Relaxed surfaces of HfZr3O (Pm-3m)

Miller indices refer to the conventional cell with roughly a = 4.6 Å. A slab's termination, or an adsorbate's site, needn't be the most stable one. Unless it was free, the lattice is the bulk crystal's, which may come from another functional.

A (100) slab with Zr2O beyond the crystal's formula (Hf2O3Zr8), relaxed in r2SCAN:
13
Lattice="4.5341 0 0 0 4.5341 0 0 0 24.0681" pbc="T T F"
O 2.267 2.267 7.344
Zr 2.267 0 7.63
Zr 0 2.267 7.63
Hf 0 0 9.743
Zr 2.267 2.267 9.783
Zr 2.267 0 12.034
Zr 0 2.267 12.034
O 2.267 2.267 12.034
Hf 0 0 14.325
Zr 2.267 2.267 14.285
Zr 2.267 0 16.438
Zr 0 2.267 16.438
O 2.267 2.267 16.724

A (100) slab with Zr4 beyond the crystal's formula (Hf4O4Zr16), relaxed in r2SCAN:
24
Lattice="4.5341 0 0 0 9.0681 0 0 0 24.0681" pbc="T T F"
O 2.267 6.801 7.301
Zr 2.267 4.575 7.622
Zr 0 6.801 7.583
Zr 2.267 9.027 7.622
Zr 0 2.267 7.674
Hf 0 4.543 9.707
Hf 0 9.059 9.707
Zr 2.267 2.267 9.767
Zr 2.267 6.801 9.751
Zr 2.267 0 12.034
Zr 0 2.267 12.037
Zr 2.267 4.534 12.034
Zr 0 6.801 12.032
O 2.267 6.801 12.016
O 2.267 2.267 12.052
Zr 2.267 2.267 14.317
Zr 2.267 6.801 14.301
Hf 0 0.009 14.361
Hf 0 4.525 14.361
Zr 2.267 0.041 16.446
Zr 2.267 4.493 16.446
Zr 0 6.801 16.394
Zr 0 2.267 16.485
O 2.267 2.267 16.767

A (100) slab with HfZr beyond the crystal's formula (Hf4O3Zr10), relaxed in r2SCAN:
17
Lattice="4.5341 0 0 0 4.5341 0 0 0 28.6022" pbc="T T F"
Hf 0 0 7.574
Zr 2.267 2.267 7.573
Zr 2.267 0 9.716
Zr 0 2.267 9.716
O 2.267 2.267 9.794
Hf 0 0 12.018
Zr 2.267 2.267 12.017
Zr 2.267 0 14.301
Zr 0 2.267 14.301
O 2.267 2.267 14.301
Hf 0 0 16.584
Zr 2.267 2.267 16.585
O 2.267 2.267 18.808
Zr 2.267 0 18.887
Zr 0 2.267 18.887
Hf 0 0 21.029
Zr 2.267 2.267 21.029
